Relaxed surfaces of CaMn4O5 (I-4)

Miller indices refer to the conventional cell with roughly a = 7.7 Å, c = 4.8 Å. A slab's termination, or an adsorbate's site, needn't be the most stable one. Unless it was free, the lattice is the bulk crystal's, which may come from another functional.

A (120) slab (6 Ca, 24 Mn and 30 O atoms), relaxed in r2SCAN+U:
60
Lattice="4.8245 0 0 0 17.0069 0 0 0 23.7472" pbc="T T F"
Ca 2.305 11.874 7.458
O 3.582 10.165 7.587
O 3.538 3.469 7.726
O 3.614 13.559 7.675
O 3.279 0.01 7.755
Mn 2.553 5.141 7.795
O 3.521 6.814 7.777
Mn 2.63 15.216 7.821
Mn 2.588 1.796 7.873
Mn 2.627 8.511 7.874
O 1.132 5.154 9.239
Mn 4.747 10.179 9.228
Mn 4.824 3.461 9.282
Mn 0.008 6.867 9.325
O 1.192 8.538 9.313
O 1.128 11.834 9.332
Mn 4.796 13.496 9.338
O 1.252 15.112 9.319
Ca 0.059 16.993 9.304
O 1.263 1.859 9.387
O 3.509 10.232 10.883
O 3.718 3.3 11.042
Mn 2.422 8.521 10.984
Mn 2.376 11.949 10.967
O 3.616 13.592 11.032
Mn 2.399 15.249 11.017
Mn 2.454 1.678 11.088
Ca 2.413 5.103 11.083
O 3.716 6.921 11.054
O 3.544 16.963 11.116
O 1.132 15.351 12.631
Mn 4.812 0.057 12.73
O 1.204 1.714 12.715
O 1.304 8.386 12.693
Ca 0.001 10.204 12.664
O 1.306 12.006 12.705
Mn 0.042 13.628 12.659
Mn 4.788 3.357 12.78
Mn 0.01 6.785 12.763
O 1.097 5.074 12.864
O 3.664 0.195 14.428
Mn 2.383 1.81 14.409
O 3.54 3.472 14.415
O 3.604 6.768 14.434
Mn 2.421 8.44 14.422
O 3.675 13.447 14.36
Ca 2.471 15.32 14.443
Mn 2.335 5.127 14.52
O 3.544 10.152 14.508
Mn 2.411 11.845 14.465
Mn 0.217 0.09 15.926
Mn 0.214 6.795 15.874
Mn 0.175 13.51 15.874
O 1.109 8.492 15.97
Mn 0.141 10.165 15.952
O 1.126 11.837 16.021
O 0.867 15.297 15.992
O 1.202 1.747 16.073
O 1.17 5.141 16.161
Ca 4.717 3.432 16.289

A (312) slab (6 Ca, 24 Mn and 30 O atoms), relaxed in r2SCAN+U with the first 20 atoms held:
60
Lattice="5.8943 0 0 1.9454 13.8998 0 0 0 23.7838" pbc="T T F"
O 4.947 3.515 10.916
Mn 0.965 2.835 11.038
Mn 6.82 11.097 11.028
Mn 4.957 5.567 11.058
O 2.972 6.112 11.062
Ca 2.933 8.344 11.057
O 6.715 9.067 11.086
O 4.893 11.819 11.057
Mn 4.883 13.876 11.105
O 1.046 0.782 11.164
O 1.985 11.859 12.62
Mn 1.913 5.541 12.731
Mn 3.898 11.179 12.741
Mn 0.049 0.011 12.761
O 3.959 0.556 12.765
Ca 3.92 2.788 12.76
O 1.808 3.511 12.789
O 5.88 6.263 12.76
Mn 5.87 8.321 12.808
O 3.978 9.126 12.867
Ca 4.977 5.641 7.537
O 1.098 0.815 7.665
O 4.996 3.521 7.692
O 2.936 6.312 7.735
O 6.82 8.968 7.701
Mn 2.819 0.004 7.834
Mn 0.857 2.717 7.839
Mn 2.697 8.219 7.839
O 5.131 11.993 7.833
Mn 6.729 10.898 7.893
O 3.941 9.086 9.189
Mn 3.909 2.838 9.259
O 1.97 3.496 9.346
Mn 4.005 11.141 9.278
O 2.018 11.626 9.348
O 3.811 0.795 9.417
Mn 2.002 5.538 9.354
O 5.96 6.308 9.42
Mn 5.823 8.335 9.371
Ca 7.806 13.864 9.358
O 2.979 6.294 14.371
Mn 2.939 8.34 14.436
O 0.989 0.765 14.452
Mn 4.913 5.595 14.477
O 6.877 8.914 14.489
Ca 6.825 11.14 14.48
O 4.735 11.862 14.492
Mn 4.837 13.893 14.472
Mn 1.01 2.833 14.581
O 4.98 3.548 14.594
Mn 5.623 8.187 15.911
O 3.998 0.755 15.994
Mn 3.835 2.69 16.004
Mn 3.734 10.988 16.033
Mn 7.71 13.888 15.956
O 2.106 3.524 16.114
O 5.858 6.296 16.118
O 3.9 9.062 16.101
O 2.084 11.978 16.162
Ca 2.014 5.644 16.27

A (121) slab (4 Ca, 16 Mn and 20 O atoms), relaxed in r2SCAN+U with the first 14 atoms held:
40
Lattice="5.8943 0 0 -2.9326 8.516 0 0 0 26.3694" pbc="T T F"
Ca 1.974 3.413 12.522
Mn -0.963 5.164 12.494
Mn 1.925 6.82 12.525
Mn -0.925 8.493 12.495
Mn 4.929 1.691 12.573
O -1.984 6.826 13.07
O 3.934 0.008 13.217
O 4.086 3.443 13.245
O 0.947 1.571 13.253
O 0.929 5.225 13.299
Mn 3.944 0.061 15.274
Mn 0.938 1.717 15.305
Mn 3.982 3.39 15.275
Ca -1.945 6.826 15.302
O 3.656 0.074 8.558
Ca 5.648 0.068 9.544
Mn 2.928 1.589 9.61
Mn -0.001 7.096 9.667
Mn -0.003 3.518 10.021
Mn 3.01 5.127 9.982
O 1.997 3.394 10.147
O -0.918 5.287 10.273
O 1.792 0.105 10.515
O 4.83 1.96 10.498
O 1.896 6.668 10.451
Mn 1.046 5.064 15.365
O 2.917 1.729 15.845
O 0.19 6.794 15.924
O 5.821 0.123 15.958
O 0 3.442 15.967
O 2.966 4.985 16.002
Mn 0.025 3.272 18.026
Mn 2.725 5.096 18.04
Mn 0.219 6.929 17.961
Mn 2.942 8.515 18.096
Ca 2.878 1.662 18.208
O -1.062 8.228 18.384
O 2.049 6.819 18.535
O 5.006 1.706 18.556
O 1.811 3.539 18.609
